Relaxed structures from a DFT study of the coincidence interface of NiAl(110) with O-terminated α-quartz SiO2(0001)

They can include metastable forms and reference structures, such as a clean host or a free molecule. Learned potentials proposed many of the starting structures, and made any amorphous part.

A slab (Al92Ni92O96Si40, net moment 1.1 μB), relaxed in r2SCAN with the first 54 atoms held:
320
Lattice="8.5906 0 0 0 20.2483 0 0 0 34.5805" pbc="T T F"
Si 1.721 12.199 16.845
O 2.204 10.683 16.863
Si 1.805 7.101 17.133
Si 5.924 9.851 17.113
Si 1.688 17.089 17.137
Si 6.151 19.43 17.15
Si 6.051 14.707 17.175
Si 1.35 2.234 17.337
Si 5.831 4.633 17.265
O 5.475 0.411 17.922
O 1.165 8.38 17.934
O 6.087 8.533 18.026
O 5.422 11.062 18.086
O 6.557 13.489 18.114
O 2.344 15.921 18.08
O 1.01 3.581 18.151
O 2.326 6.003 18.183
O 5.229 15.69 18.179
O 0.728 17.831 18.235
O 6.41 18.176 18.164
O 6.87 3.853 18.301
Al 2.36 9.73 18.267
O 1.416 0.973 18.4
O 4.889 5.296 18.447
O 1.46 12.817 18.372
Al 8.49 4.444 19.278
Al 3.287 5 19.328
Al 5.874 12.322 19.294
Al 5.809 16.915 19.345
Al 5.644 0.659 19.649
Al 3.006 16.685 19.626
Al 0.069 16.781 19.607
Al 0.117 0.612 19.741
Al 2.833 0.674 19.704
Al 0.334 8.46 19.672
Al 0.188 12.48 19.728
Al 2.891 12.56 19.721
Ni 1.487 14.754 19.708
Al 5.774 8.43 19.755
Ni 4.417 14.513 19.814
Ni 7.367 14.653 19.814
Al 5.869 4.613 19.913
Ni 4.17 10.477 19.875
Ni 1.561 18.764 19.929
Ni 7.201 18.951 19.919
Ni 7.101 2.482 20.015
Ni 1.925 3.15 19.992
Ni 1.363 6.28 20.031
Ni 4.206 18.799 19.968
Ni 4.3 2.659 20.106
Ni 7.466 6.517 20.116
Ni 7.521 10.481 20.064
Ni 2.962 8.428 20.168
Ni 1.549 10.507 20.262
Ni 0.39 13.764 5.846
Ni 6.615 16.998 6.078
Al 5.892 3.852 6.339
Ni 4.457 17.982 6.37
Ni 4.578 1.81 6.533
Ni 1.563 5.563 6.494
Ni 7.765 9.634 6.497
Ni 1.717 9.714 6.461
Ni 7.202 1.976 6.607
Ni 4.8 5.956 6.573
Ni 0.373 7.582 6.623
Ni 4.66 9.445 6.577
Ni 2.002 1.802 6.692
Ni 2.056 17.672 6.727
Ni 8.387 18.233 6.721
Al 6.4 7.742 6.757
Ni 6.005 19.878 6.837
Ni 7.533 5.6 7.007
Al 2.985 7.593 7.022
Al 0.213 15.863 6.999
Al 3.283 3.913 7.131
Al 0.308 11.685 7.08
Al 0.065 0.274 7.284
Al 3.289 11.345 7.253
Al 3.346 19.965 7.265
Ni 1.98 13.442 7.366
Al 0.475 3.558 7.521
Al 6.051 11.036 7.681
Al 3.601 16.22 7.767
Al 6.111 17.829 8.121
Al 1.046 8.784 8.439
O 3.398 14.486 8.395
Al 5.757 1.348 8.49
O 4.681 12.145 8.464
O 7.596 11.62 8.557
O 0.091 15.384 8.698
Al 1.159 18.511 8.751
O 3.765 4.271 8.883
Al 5.324 5.445 8.916
O 2.68 8.072 8.888
O 7.12 5.518 9.04
O 4.512 17.157 9.103
O 2.841 19.226 9.138
O 0.294 20.058 9.13
O 0.68 4.096 9.206
Si 4.07 13.375 9.425
O 7.062 17.392 9.515
O 7.06 1.637 9.604
O 4.454 1.799 9.588
O 4.93 6.94 9.653
O 0.504 9.693 9.774
Si 8.101 16.253 9.891
Si 8.374 5.138 10.019
Si 8.127 10.941 9.979
Si 3.942 18.393 10.014
Si 4.044 3.222 10.123
Si 3.757 7.884 10.126
O 5.208 14.192 10.248
Si 8.187 0.764 10.278
O 0.845 17.317 10.329
O 2.991 12.674 10.446
O 5.152 19.359 10.458
O 0.571 6.476 10.592
O 4.398 9.303 10.629
O 5.288 4.206 10.653
O 6.777 10.427 10.685
O 0.368 12.115 10.72
O 0.712 1.734 10.877
O 7.546 15.275 11.066
O 2.966 3.07 11.307
O 3.233 17.75 11.312
O 7.758 4.499 11.396
O 2.985 7.207 11.371
O 7.554 20.031 11.411
Si 1.799 12.213 11.485
Si 6.137 14.588 11.533
Si 5.661 9.676 11.579
Si 1.728 17.399 11.755
Si 6.044 19.618 11.806
Si 1.479 6.935 11.873
Si 1.805 2.147 11.96
Si 6.267 4.383 11.966
O 2.049 10.788 12.215
O 6.232 8.34 12.3
O 6.357 13.205 12.329
O 1.616 15.958 12.402
O 5.432 15.665 12.522
O 2.325 0.75 12.585
O 0.98 8.329 12.55
O 1.643 13.346 12.613
O 6.072 18.249 12.63
O 5.36 0.556 12.658
O 5.805 5.725 12.726
O 5.247 10.771 12.686
O 1.198 18.571 12.702
O 6.113 3.089 12.883
O 1.563 5.741 12.963
O 1.151 3.051 13.119
Si 1.55 9.666 13.292
Si 6.033 7.176 13.409
Si 5.73 12.143 13.386
Si 1.589 14.714 13.438
Si 5.742 16.933 13.494
Si 1.758 19.843 13.559
Si 5.625 1.777 13.679
Si 1.333 4.448 13.897
O 4.392 12.724 14.069
O 2.833 9.281 14.189
O 0.356 10.26 14.215
O 7.371 7.066 14.326
O 4.751 7.501 14.325
O 0.216 14.768 14.289
O 0.512 0.118 14.42
O 4.228 2.15 14.408
O 2.893 14.833 14.379
O 7.065 16.705 14.397
O 4.409 17.165 14.383
O 6.879 11.881 14.467
O 3.006 19.39 14.454
O 6.772 1.37 14.722
O 8.519 4.668 14.687
O 2.637 4.275 14.874
Si 3.863 8.546 15.181
Si 3.834 13.774 15.156
Si 8.05 11.116 15.26
Si 8.149 15.887 15.263
Si 3.878 18.368 15.338
Si 7.946 6.006 15.405
Si 8.054 0.748 15.467
Si 3.621 3.15 15.519
O 0.808 16.754 15.817
O 4.823 9.606 15.929
O 5.108 14.415 15.895
O 5.21 19.059 15.89
O 0.359 12.269 15.977
O 0.629 6.602 16.168
O 0.183 1.952 16.266
O 4.892 3.819 16.264
O 3.054 7.691 16.297
O 2.903 13.105 16.269
O 6.731 5.649 16.411
O 7.347 10.187 16.381
O 7.588 19.85 16.499
O 2.78 2.299 16.597
O 7.42 15.316 16.571
O 2.959 17.918 16.579
Ni 4.493 12.618 21.543
Ni 7.172 16.695 21.502
Ni 7.214 12.622 21.616
Ni 1.529 16.653 21.639
Ni 4.455 16.677 21.571
Ni 7.221 0.531 21.734
Al 0.119 14.628 21.696
Al 2.969 14.637 21.668
Al 5.852 14.651 21.697
Ni 1.517 0.442 21.785
Ni 4.359 0.492 21.801
Al 0.159 2.543 21.758
Ni 7.343 4.533 21.818
Ni 4.298 4.559 21.813
Al 5.81 6.536 21.833
Al 2.989 6.617 21.801
Ni 7.274 8.552 21.808
Al 5.837 10.59 21.782
Ni 1.551 12.594 21.809
Al 0.064 18.702 21.782
Al 5.8 18.746 21.79
Al 5.797 2.548 21.928
Ni 1.555 4.584 21.937
Ni 4.513 8.587 21.941
Al 2.916 18.693 21.856
Al 2.911 2.483 21.976
Al 0.161 6.582 22.013
Al 0.076 10.6 22.04
Al 3.066 10.568 21.969
Ni 1.488 8.607 22.061
Al 5.827 12.639 23.727
Ni 1.545 14.647 23.688
Ni 4.416 14.67 23.708
Ni 7.247 14.658 23.729
Al 0.076 16.67 23.682
Al 2.97 16.667 23.7
Al 5.835 16.689 23.691
Al 0.082 0.488 23.803
Al 5.825 0.491 23.823
Ni 7.286 2.515 23.841
Ni 4.407 6.539 23.849
Al 0.084 12.648 23.797
Al 3.013 12.642 23.772
Ni 1.49 18.694 23.833
Ni 4.397 18.702 23.81
Ni 7.252 18.715 23.815
Al 2.94 0.473 23.852
Ni 1.49 2.51 23.908
Ni 4.383 2.512 23.901
Al 0.107 4.54 23.903
Al 2.962 4.542 23.911
Al 5.829 4.531 23.854
Ni 7.235 6.539 23.903
Ni 1.585 6.574 23.948
Al 3.009 8.579 23.945
Al 5.858 8.569 23.914
Ni 4.455 10.597 23.936
Ni 7.207 10.622 23.934
Al 0.076 8.584 23.967
Ni 1.573 10.617 23.956
Al 2.97 14.666 25.745
Ni 1.525 16.687 25.719
Ni 4.396 16.699 25.73
Ni 7.258 16.684 25.731
Ni 4.396 0.497 25.838
Ni 7.261 0.493 25.837
Ni 1.548 12.629 25.801
Ni 4.416 12.635 25.786
Ni 7.248 12.636 25.798
Al 0.106 14.662 25.752
Al 5.826 14.669 25.752
Al 0.087 18.705 25.832
Al 2.955 18.71 25.827
Al 5.827 18.711 25.826
Ni 1.507 0.494 25.854
Al 0.087 2.522 25.913
Al 2.953 2.514 25.915
Al 5.838 2.513 25.896
Ni 4.409 4.532 25.892
Ni 7.252 4.548 25.898
Ni 1.532 4.554 25.92
Al 0.101 6.565 25.947
Al 5.822 6.555 25.935
Ni 1.552 8.589 25.943
Ni 7.249 8.583 25.94
Al 0.101 10.619 25.931
Al 2.992 10.616 25.941
Al 2.992 6.56 25.955
Ni 4.421 8.583 25.951
Al 5.833 10.616 25.959
Ni 1.538 14.673 27.662
Ni 4.395 14.676 27.662
Ni 7.263 14.674 27.667
Ni 1.524 18.704 27.74
Ni 4.393 18.703 27.733
Ni 7.257 18.696 27.743
Ni 1.524 2.503 27.823
Ni 4.4 2.497 27.815
Ni 7.254 2.499 27.821
Ni 1.541 10.635 27.84
Ni 1.538 6.565 27.859
Ni 4.411 6.564 27.867
Ni 7.256 6.567 27.858
Ni 4.4 10.637 27.865
Ni 7.273 10.637 27.851
Al 0.106 12.674 27.924
Al 2.974 12.675 27.928
Al 5.831 12.678 27.936
Al 0.102 16.676 27.872
Al 2.962 16.681 27.866
Al 5.824 16.677 27.87
Al 0.09 0.471 27.972
Al 2.96 0.472 27.956
Al 5.827 0.468 27.958
Al 0.095 4.532 28.026
Al 2.973 4.529 28.022
Al 5.83 4.528 28.024
Al 0.106 8.597 28.042
Al 2.975 8.595 28.049
Al 5.836 8.599 28.06

A slab (Al90Ni90O96Si40), relaxed in r2SCAN with the first 54 atoms held:
316
Lattice="8.5906 0 0 0 20.2483 0 0 0 34.5374" pbc="T T F"
O 2.204 10.683 15.004
Si 1.721 12.199 14.986
Si 1.805 7.101 15.274
Si 5.924 9.851 15.254
Si 6.051 14.707 15.316
Si 1.688 17.089 15.278
Si 6.151 19.43 15.291
Si 5.831 4.633 15.406
Si 1.35 2.234 15.478
O 5.475 0.411 16.063
O 1.165 8.38 16.075
O 6.087 8.533 16.167
O 5.422 11.062 16.227
O 2.344 15.921 16.221
O 1.01 3.581 16.292
O 2.326 6.003 16.324
O 6.557 13.489 16.256
O 5.229 15.69 16.32
O 6.41 18.176 16.305
O 6.87 3.853 16.442
Al 2.36 9.73 16.408
O 0.728 17.831 16.376
O 1.416 0.973 16.541
O 1.46 12.817 16.513
O 4.889 5.296 16.588
Al 8.49 4.444 17.419
Al 5.874 12.322 17.435
Al 3.287 5 17.469
Al 5.809 16.915 17.486
Al 0.069 16.781 17.748
Al 2.833 0.674 17.845
Al 5.644 0.659 17.79
Al 0.334 8.46 17.813
Ni 1.487 14.754 17.849
Al 3.006 16.685 17.767
Al 0.117 0.612 17.882
Al 5.774 8.43 17.896
Al 0.188 12.48 17.869
Al 2.891 12.56 17.862
Ni 4.17 10.477 18.016
Ni 4.417 14.513 17.955
Ni 7.367 14.653 17.955
Ni 1.925 3.15 18.133
Al 5.869 4.613 18.054
Ni 1.561 18.764 18.07
Ni 4.206 18.799 18.109
Ni 7.201 18.951 18.06
Ni 7.101 2.482 18.156
Ni 4.3 2.659 18.248
Ni 1.363 6.28 18.172
Ni 7.521 10.481 18.205
Ni 7.466 6.517 18.257
Ni 2.962 8.428 18.309
Ni 1.549 10.507 18.403
O 4.522 12.806 6.545
O 8.111 16.118 6.522
O 3.683 18.669 6.45
O 8.454 0.482 6.737
O 0.29 10.134 6.667
O 4.648 2.837 6.814
O 8.545 5.271 6.796
O 4.354 7.251 6.816
O 5.244 11.861 7.633
O 0.778 19.756 7.595
O 0.907 4.348 7.72
O 5.296 1.825 7.892
O 0.959 9.296 7.872
O 4.972 16.87 7.926
Si 3.818 18.155 7.915
O 5.213 6.616 8.025
Si 7.547 16.306 7.958
Si 4.048 12.865 8.09
O 6.251 17.434 8.057
Si 8.329 10.334 8.175
Si 8.212 0.385 8.337
Si 4.067 2.801 8.321
Si 3.965 7.617 8.343
Si 8.28 5.191 8.386
O 2.621 12.287 8.519
O 6.911 9.766 8.622
O 2.547 17.413 8.608
O 2.615 2.26 8.693
O 6.961 14.953 8.681
O 7.04 4.416 9.022
O 2.657 7.034 9.04
O 4.358 9.031 9.007
O 0.108 11.64 9.048
O 4.36 19.222 9.044
O 6.979 19.905 8.999
O 4.423 14.084 9.066
O 8.521 17.027 9.061
O 0.121 1.572 9.315
O 4.428 3.966 9.384
O 0.078 6.418 9.363
Si 5.727 9.565 9.689
Si 1.523 12.125 9.686
Si 5.817 14.61 9.734
Si 1.372 17.328 9.686
Si 1.553 2.055 9.883
Si 5.658 19.629 9.875
Si 5.83 4.377 10.08
Si 1.417 6.989 10.065
O 5.394 10.937 10.464
O 1.345 13.508 10.475
O 1.275 18.717 10.546
O 5.342 0.785 10.639
O 1.096 8.463 10.638
O 1.308 3.443 10.695
O 2.001 10.977 10.726
O 6.322 13.412 10.709
O 5.483 15.881 10.666
O 1.724 16.147 10.745
O 5.654 5.827 10.769
O 6.228 8.45 10.753
O 2.136 0.952 10.905
O 5.988 18.502 10.997
O 6.149 3.269 11.221
O 1.816 5.982 11.287
Si 5.827 12.106 11.491
Si 1.585 14.74 11.485
Si 6.058 7.123 11.631
Si 1.65 9.66 11.573
Si 1.771 19.799 11.621
Si 5.785 17.066 11.694
Si 5.723 1.816 11.798
Si 1.508 4.507 11.882
O 3.009 9.152 12.273
O 2.966 14.54 12.323
O 7.459 6.885 12.408
O 7.054 11.622 12.41
O 4.53 12.428 12.411
O 0.278 14.754 12.468
O 7.146 16.785 12.539
O 3.065 19.307 12.451
O 6.932 1.276 12.713
O 4.385 1.993 12.703
O 4.874 7.337 12.714
O 0.517 10 12.671
O 4.486 17.098 12.683
O 0.583 20.104 12.676
O 0.124 4.583 12.757
O 2.742 4.096 12.855
Si 3.883 13.628 13.275
Si 3.948 8.473 13.371
Si 8.12 11.021 13.433
Si 8.171 15.885 13.383
Si 8.049 5.863 13.498
Si 3.874 18.366 13.472
Si 8.126 0.653 13.58
Si 3.681 3.055 13.659
O 0.823 16.731 13.984
O 4.849 9.61 14.073
O 0.357 12.25 14.122
O 5.1 14.359 14.056
O 5.173 19.11 14.06
O 0.666 6.546 14.312
O 0.234 1.896 14.373
O 4.868 3.837 14.437
O 2.907 13.112 14.445
O 6.832 5.525 14.522
O 3.071 7.737 14.519
O 7.359 10.217 14.608
O 7.405 15.329 14.7
O 2.927 17.978 14.734
O 7.591 19.861 14.694
O 2.802 2.315 14.793
Ni 4.484 12.617 19.699
Ni 4.452 16.677 19.723
Ni 7.178 16.691 19.657
Ni 7.215 12.617 19.767
Al 0.12 14.623 19.842
Al 2.967 14.636 19.813
Al 5.852 14.647 19.84
Ni 1.528 16.649 19.791
Ni 1.517 0.439 19.929
Ni 4.36 0.494 19.936
Ni 7.222 0.533 19.871
Al 0.16 2.54 19.897
Ni 7.347 4.533 19.95
Ni 4.292 4.556 19.942
Al 2.989 6.617 19.94
Ni 7.273 8.548 19.937
Al 5.838 10.589 19.921
Al 0.066 18.7 19.923
Al 5.799 18.745 19.929
Al 5.812 6.53 19.973
Ni 1.552 12.592 19.954
Al 2.919 18.69 19.997
Al 2.912 2.477 20.113
Al 5.795 2.546 20.067
Ni 1.557 4.582 20.07
Ni 4.517 8.583 20.067
Al 3.062 10.561 20.107
Al 0.159 6.578 20.152
Ni 1.482 8.598 20.191
Al 0.077 10.596 20.178
Ni 1.545 14.641 21.831
Ni 4.416 14.664 21.847
Al 0.078 16.661 21.841
Al 5.835 16.681 21.848
Al 0.085 12.644 21.947
Al 3.01 12.639 21.924
Al 5.828 12.639 21.883
Ni 7.247 14.654 21.868
Al 2.97 16.66 21.857
Ni 4.4 18.688 21.94
Ni 7.25 18.703 21.941
Al 0.081 0.477 21.951
Al 2.942 0.462 21.996
Al 5.825 0.483 21.968
Ni 1.487 2.496 22.033
Ni 4.381 2.5 22.027
Ni 7.29 2.504 21.963
Al 0.107 4.532 22.041
Al 2.963 4.533 22.049
Al 5.828 4.523 21.993
Ni 4.405 6.533 21.973
Ni 7.232 6.531 22.027
Ni 1.489 18.683 21.964
Ni 1.59 6.565 22.074
Al 0.076 8.579 22.102
Al 3.009 8.574 22.078
Al 5.857 8.565 22.05
Ni 1.575 10.612 22.081
Ni 4.456 10.6 22.054
Ni 7.203 10.624 22.053
Al 0.107 14.654 23.903
Al 2.968 14.658 23.898
Al 5.827 14.661 23.902
Ni 1.526 16.678 23.899
Ni 4.397 16.691 23.914
Ni 7.258 16.672 23.916
Ni 1.509 0.484 24.026
Ni 4.396 0.489 24.008
Ni 7.26 0.482 24.015
Al 0.087 2.514 24.037
Al 2.953 2.506 24.038
Al 5.838 2.505 24.019
Al 0.1 10.609 24.046
Ni 1.547 12.626 23.977
Ni 4.415 12.634 23.966
Ni 7.249 12.635 23.977
Al 0.088 18.7 23.965
Al 2.956 18.705 23.96
Al 5.826 18.705 23.958
Ni 1.532 4.549 24.078
Ni 4.41 4.52 24.058
Ni 7.253 4.54 24.064
Al 5.823 6.548 24.054
Al 0.101 6.559 24.064
Al 2.993 6.555 24.073
Ni 1.552 8.583 24.101
Ni 4.419 8.575 24.116
Ni 7.248 8.576 24.103
Al 2.991 10.607 24.058
Al 5.833 10.607 24.072
Ni 1.537 14.656 25.922
Ni 4.396 14.66 25.916
Ni 7.262 14.657 25.922
Al 0.102 16.676 25.946
Al 2.961 16.68 25.942
Al 5.828 16.679 25.948
Al 0.094 0.48 26.043
Al 2.961 0.479 26.031
Al 5.826 0.477 26.03
Ni 1.529 2.506 26.043
Ni 4.398 2.502 26.041
Ni 7.255 2.505 26.04
Al 0.106 12.641 25.999
Al 2.973 12.642 26.003
Al 5.83 12.643 26.011
Ni 1.527 18.71 25.975
Ni 4.392 18.707 25.966
Ni 7.259 18.703 25.973
Al 0.099 4.532 26.086
Al 2.971 4.531 26.083
Al 5.829 4.53 26.083
Ni 1.536 6.559 26.075
Ni 4.406 6.56 26.079
Ni 7.26 6.56 26.076
Al 0.106 8.585 26.105
Al 2.974 8.583 26.115
Al 5.835 8.585 26.123
Ni 1.54 10.61 26.053
Ni 4.401 10.612 26.072
Ni 7.27 10.612 26.058
Ni 4.396 0.465 27.943
Ni 1.537 12.649 27.918
Ni 4.398 12.648 27.926
Ni 7.267 12.65 27.918
Ni 1.533 16.681 27.861
Ni 4.393 16.678 27.859
Ni 7.26 16.679 27.863
Ni 1.534 0.469 27.95
Ni 7.25 0.466 27.95
Ni 1.535 4.522 27.996
Ni 4.399 4.526 27.996
Ni 7.259 4.524 27.996
Ni 1.533 8.589 28.02
Ni 4.402 8.594 28.031
Ni 7.272 8.592 28.025
Al 0.104 14.669 28.064
Al 2.967 14.67 28.064
Al 5.829 14.67 28.063
Al 0.099 18.689 28.095
Al 2.963 18.689 28.091
Al 5.825 18.687 28.092
Al 0.098 2.492 28.16
Al 2.966 2.492 28.158
Al 5.826 2.491 28.16
Al 0.104 6.553 28.192
Al 2.968 6.555 28.193
Al 5.833 6.556 28.198
Al 0.109 10.631 28.166
Al 2.965 10.63 28.167
Al 5.837 10.631 28.169

A slab (Al90Ni90O96Si40, net moment 1.6 μB), relaxed in r2SCAN with the first 54 atoms held:
316
Lattice="8.5906 0 0 0 20.2483 0 0 0 34.5374" pbc="T T F"
O 2.204 10.683 15.004
Si 1.721 12.199 14.986
Si 1.805 7.101 15.274
Si 5.924 9.851 15.254
Si 6.051 14.707 15.316
Si 1.688 17.089 15.278
Si 6.151 19.43 15.291
Si 5.831 4.633 15.406
Si 1.35 2.234 15.478
O 5.475 0.411 16.063
O 1.165 8.38 16.075
O 6.087 8.533 16.167
O 5.422 11.062 16.227
O 2.344 15.921 16.221
O 1.01 3.581 16.292
O 2.326 6.003 16.324
O 6.557 13.489 16.256
O 5.229 15.69 16.32
O 6.41 18.176 16.305
O 6.87 3.853 16.442
Al 2.36 9.73 16.408
O 0.728 17.831 16.376
O 1.416 0.973 16.541
O 1.46 12.817 16.513
O 4.889 5.296 16.588
Al 8.49 4.444 17.419
Al 5.874 12.322 17.435
Al 3.287 5 17.469
Al 5.809 16.915 17.486
Al 0.069 16.781 17.748
Al 2.833 0.674 17.845
Al 5.644 0.659 17.79
Al 0.334 8.46 17.813
Ni 1.487 14.754 17.849
Al 3.006 16.685 17.767
Al 0.117 0.612 17.882
Al 5.774 8.43 17.896
Al 0.188 12.48 17.869
Al 2.891 12.56 17.862
Ni 4.17 10.477 18.016
Ni 4.417 14.513 17.955
Ni 7.367 14.653 17.955
Ni 1.925 3.15 18.133
Al 5.869 4.613 18.054
Ni 1.561 18.764 18.07
Ni 4.206 18.799 18.109
Ni 7.201 18.951 18.06
Ni 7.101 2.482 18.156
Ni 4.3 2.659 18.248
Ni 1.363 6.28 18.172
Ni 7.521 10.481 18.205
Ni 7.466 6.517 18.257
Ni 2.962 8.428 18.309
Ni 1.549 10.507 18.403
O 3.623 18.624 6.439
O 4.519 12.82 6.532
O 8.095 16.008 6.54
O 0.291 10.15 6.659
O 0 0.404 6.775
O 4.61 2.857 6.782
O 8.556 5.292 6.787
O 4.347 7.272 6.808
O 5.25 11.876 7.616
O 0.923 4.363 7.702
O 5.013 16.925 7.722
O 0.907 19.732 7.742
O 5.271 1.832 7.842
O 0.965 9.305 7.857
O 5.218 6.632 8.005
Si 7.528 16.326 7.984
Si 3.85 18.124 7.951
Si 4.051 12.872 8.08
O 6.292 17.477 8.101
Si 8.335 10.339 8.17
Si 4.066 2.821 8.303
Si 3.971 7.628 8.34
Si 8.284 0.372 8.363
Si 8.297 5.2 8.378
O 2.628 12.292 8.515
O 6.916 9.773 8.615
O 2.579 17.404 8.631
O 2.621 2.279 8.696
O 6.964 14.958 8.679
O 7.056 4.423 9.009
O 2.67 7.04 9.043
O 4.366 9.041 9.005
O 0.116 11.645 9.043
O 4.425 14.102 9.044
O 8.554 17.051 9.021
O 4.403 19.228 9.009
O 7.015 19.921 8.993
O 0.129 1.6 9.322
O 4.447 3.98 9.363
O 0.093 6.422 9.36
Si 5.735 9.575 9.687
Si 1.53 12.128 9.684
Si 5.809 14.62 9.732
Si 1.383 17.337 9.697
Si 1.564 2.075 9.891
Si 5.695 19.64 9.866
Si 5.845 4.388 10.068
Si 1.428 6.998 10.068
O 5.404 10.955 10.451
O 1.349 13.515 10.467
O 1.292 18.726 10.546
O 5.353 0.794 10.619
O 1.101 8.476 10.627
O 5.472 15.915 10.627
O 1.325 3.463 10.698
O 2.01 10.984 10.723
O 6.309 13.434 10.715
O 1.71 16.148 10.746
O 5.669 5.84 10.752
O 6.236 8.463 10.752
O 2.146 0.961 10.903
O 6.002 18.518 10.994
O 6.156 3.276 11.206
O 1.824 5.999 11.295
Si 5.827 12.115 11.492
Si 1.587 14.738 11.489
Si 6.063 7.131 11.627
Si 1.654 9.667 11.572
Si 1.777 19.814 11.626
Si 5.788 17.077 11.683
Si 5.726 1.825 11.787
Si 1.515 4.524 11.89
O 3.011 9.158 12.271
O 2.975 14.545 12.313
O 7.46 6.893 12.407
O 7.059 11.637 12.403
O 4.526 12.428 12.407
O 0.282 14.75 12.469
O 7.149 16.771 12.517
O 3.07 19.319 12.452
O 6.929 1.281 12.704
O 4.382 2.006 12.681
O 4.871 7.34 12.699
O 0.514 10.009 12.66
O 4.485 17.109 12.664
O 0.577 20.114 12.665
O 0.124 4.593 12.752
O 2.748 4.111 12.862
Si 3.884 13.63 13.275
Si 3.947 8.473 13.369
Si 8.119 11.026 13.431
Si 8.172 15.883 13.381
Si 8.047 5.869 13.499
Si 3.876 18.37 13.47
Si 8.121 0.66 13.578
Si 3.683 3.058 13.657
O 0.822 16.734 13.98
O 4.851 9.607 14.07
O 0.358 12.252 14.119
O 5.101 14.361 14.051
O 5.177 19.107 14.055
O 0.664 6.548 14.312
O 0.232 1.899 14.371
O 4.873 3.828 14.437
O 2.9 13.115 14.436
O 6.825 5.526 14.514
O 3.069 7.73 14.508
O 7.355 10.218 14.597
O 7.401 15.331 14.692
O 2.925 17.975 14.724
O 7.587 19.859 14.682
O 2.797 2.309 14.778
Ni 4.484 12.617 19.699
Ni 4.452 16.677 19.724
Ni 7.177 16.692 19.658
Ni 7.215 12.617 19.767
Al 0.12 14.624 19.842
Al 2.967 14.636 19.813
Al 5.852 14.647 19.84
Ni 1.528 16.65 19.791
Ni 1.517 0.44 19.928
Ni 4.36 0.494 19.937
Ni 7.222 0.533 19.872
Al 0.16 2.54 19.897
Ni 4.292 4.557 19.942
Al 2.989 6.617 19.94
Ni 7.273 8.548 19.938
Al 5.838 10.589 19.921
Al 0.066 18.7 19.923
Al 5.799 18.745 19.93
Ni 7.347 4.533 19.95
Al 5.812 6.53 19.973
Ni 1.552 12.592 19.954
Al 2.918 18.691 19.997
Al 2.912 2.478 20.114
Al 5.795 2.547 20.067
Ni 1.557 4.583 20.07
Ni 4.517 8.583 20.068
Al 3.062 10.561 20.107
Al 0.159 6.578 20.153
Ni 1.482 8.598 20.191
Al 0.077 10.596 20.178
Ni 1.545 14.641 21.831
Ni 4.416 14.664 21.847
Al 0.078 16.661 21.84
Al 5.835 16.681 21.848
Al 0.085 12.644 21.948
Al 3.01 12.64 21.924
Al 5.828 12.639 21.883
Ni 7.247 14.654 21.868
Al 2.97 16.66 21.857
Ni 4.4 18.688 21.94
Ni 7.25 18.703 21.941
Al 0.081 0.478 21.951
Al 2.942 0.463 21.997
Al 5.825 0.483 21.969
Ni 1.487 2.497 22.033
Ni 4.381 2.501 22.027
Ni 7.29 2.504 21.963
Al 0.107 4.533 22.041
Al 2.963 4.533 22.049
Al 5.828 4.523 21.993
Ni 4.405 6.534 21.973
Ni 7.232 6.531 22.027
Ni 1.489 18.684 21.964
Ni 1.59 6.565 22.073
Al 0.076 8.579 22.102
Al 3.009 8.574 22.079
Al 5.857 8.566 22.05
Ni 1.576 10.612 22.081
Ni 4.456 10.6 22.054
Ni 7.203 10.624 22.053
Al 0.108 14.654 23.903
Al 2.968 14.659 23.898
Al 5.827 14.661 23.902
Ni 1.526 16.679 23.9
Ni 4.397 16.692 23.914
Ni 7.258 16.673 23.915
Ni 1.509 0.485 24.026
Ni 4.396 0.489 24.009
Ni 7.26 0.483 24.015
Al 0.087 2.514 24.037
Al 2.953 2.506 24.038
Al 5.838 2.506 24.019
Al 0.1 10.609 24.046
Ni 1.547 12.626 23.978
Ni 4.415 12.635 23.966
Ni 7.249 12.635 23.977
Al 0.088 18.7 23.966
Al 2.956 18.705 23.96
Al 5.826 18.706 23.958
Ni 1.532 4.549 24.078
Ni 4.41 4.52 24.057
Ni 7.253 4.54 24.064
Al 5.823 6.549 24.054
Al 0.101 6.56 24.064
Al 2.993 6.555 24.073
Ni 1.553 8.583 24.101
Ni 4.42 8.576 24.117
Ni 7.248 8.576 24.103
Al 2.991 10.607 24.058
Al 5.833 10.607 24.072
Ni 1.537 14.656 25.922
Ni 4.396 14.661 25.916
Ni 7.262 14.657 25.922
Al 0.102 16.676 25.946
Al 2.961 16.68 25.942
Al 5.828 16.679 25.948
Al 0.094 0.48 26.043
Al 2.961 0.48 26.032
Al 5.826 0.477 26.03
Ni 1.529 2.506 26.043
Ni 4.398 2.503 26.041
Ni 7.255 2.506 26.04
Al 0.106 12.642 26
Al 2.973 12.643 26.003
Al 5.83 12.643 26.011
Ni 1.527 18.71 25.975
Ni 4.392 18.707 25.966
Ni 7.259 18.703 25.973
Al 0.099 4.533 26.086
Al 2.971 4.531 26.083
Al 5.829 4.53 26.083
Ni 1.537 6.56 26.075
Ni 4.406 6.56 26.079
Ni 7.26 6.56 26.076
Al 0.106 8.585 26.106
Al 2.974 8.583 26.116
Al 5.835 8.585 26.123
Ni 1.54 10.61 26.053
Ni 4.401 10.612 26.072
Ni 7.27 10.612 26.058
Ni 4.396 0.465 27.943
Ni 1.537 12.649 27.918
Ni 4.398 12.649 27.926
Ni 7.267 12.65 27.918
Ni 1.533 16.681 27.861
Ni 4.393 16.678 27.859
Ni 7.26 16.679 27.863
Ni 1.534 0.469 27.951
Ni 7.25 0.467 27.951
Ni 1.535 4.522 27.996
Ni 4.399 4.526 27.996
Ni 7.259 4.524 27.996
Ni 1.533 8.589 28.02
Ni 4.402 8.594 28.031
Ni 7.272 8.592 28.025
Al 0.104 14.67 28.064
Al 2.967 14.671 28.064
Al 5.829 14.67 28.063
Al 0.099 18.689 28.095
Al 2.963 18.689 28.092
Al 5.825 18.688 28.092
Al 0.098 2.492 28.16
Al 2.966 2.492 28.158
Al 5.826 2.492 28.16
Al 0.104 6.553 28.192
Al 2.968 6.555 28.193
Al 5.833 6.556 28.198
Al 0.109 10.632 28.166
Al 2.965 10.63 28.167
Al 5.837 10.632 28.169
